Relaxed structures: R-3m GeSb2Te4(0001) on C2/c SrSiO3(10-1)

6 cells of GeSb2Te4(0001) on 1 of SrSiO3(10-1), with [10-10] along [010]; the film is strained by +2.4% and −3.5% in the plane and +0.8% along its normal. The learned potential PET-MAD placed the film on the substrate, for up to three pairs of terminations. DFT then relaxed up to 6 Å on each side of the interface, with the rest of the substrate held and the rest of the film rigid, and the same atoms of each slab alone.

The strained slab of R-3m GeSb2Te4(0001) alone (12 Ge, 24 Sb and 48 Te atoms), relaxed in r2SCAN+rVV10:
84
Lattice="7.1194 0 0 0 13.0894 0 0 0 38.4" pbc="T T F"
Te 3.821 0.659 6.864
Te 0.262 2.841 6.864
Te 3.821 5.022 6.864
Te 0.262 7.204 6.864
Te 3.821 9.386 6.864
Te 0.262 11.567 6.864
Sb 1.389 0.662 8.566
Sb 4.949 2.843 8.566
Sb 1.389 5.025 8.566
Sb 4.949 7.207 8.566
Sb 1.389 9.388 8.566
Sb 4.949 11.57 8.566
Te 6.073 0.659 10.581
Te 2.514 2.841 10.581
Te 6.073 5.022 10.581
Te 2.514 7.204 10.581
Te 6.073 9.386 10.581
Te 2.514 11.567 10.581
Ge 3.623 0.662 12.269
Ge 0.063 2.844 12.269
Ge 3.623 5.026 12.269
Ge 0.063 7.207 12.269
Ge 3.623 9.389 12.269
Ge 0.063 11.57 12.269
Te 1.238 0.659 13.968
Te 4.798 2.841 13.968
Te 1.238 5.022 13.968
Te 4.798 7.204 13.968
Te 1.238 9.386 13.968
Te 4.798 11.567 13.968
Sb 5.965 0.661 15.994
Sb 2.406 2.842 15.994
Sb 5.965 5.024 15.994
Sb 2.406 7.205 15.994
Sb 5.965 9.387 15.994
Sb 2.406 11.569 15.994
Te 3.565 0.658 17.702
Te 0.005 2.839 17.702
Te 3.565 5.021 17.702
Te 0.005 7.202 17.702
Te 3.565 9.384 17.702
Te 0.005 11.566 17.702
Te 1.317 0.659 20.699
Te 4.877 2.841 20.699
Te 1.317 5.022 20.699
Te 4.877 7.204 20.699
Te 1.317 9.385 20.699
Te 4.877 11.567 20.699
Sb 6.03 0.666 22.406
Sb 2.47 2.848 22.406
Sb 6.03 5.029 22.406
Sb 2.47 7.211 22.406
Sb 6.03 9.392 22.406
Sb 2.47 11.574 22.406
Te 3.644 0.658 24.431
Te 0.084 2.84 24.431
Te 3.644 5.022 24.431
Te 0.084 7.203 24.431
Te 3.644 9.385 24.431
Te 0.084 11.566 24.431
Ge 1.25 0.662 26.129
Ge 4.809 2.844 26.129
Ge 1.25 5.026 26.129
Ge 4.809 7.207 26.129
Ge 1.25 9.389 26.129
Ge 4.809 11.57 26.129
Te 5.923 0.661 27.795
Te 2.363 2.843 27.795
Te 5.923 5.024 27.795
Te 2.363 7.206 27.795
Te 5.923 9.387 27.795
Te 2.363 11.569 27.795
Sb 3.493 0.664 29.82
Sb 7.053 2.846 29.82
Sb 3.493 5.028 29.82
Sb 7.053 7.209 29.82
Sb 3.493 9.391 29.82
Sb 7.053 11.572 29.82
Te 1.067 0.658 31.526
Te 4.627 2.84 31.526
Te 1.067 5.021 31.526
Te 4.627 7.203 31.526
Te 1.067 9.384 31.526
Te 4.627 11.566 31.526
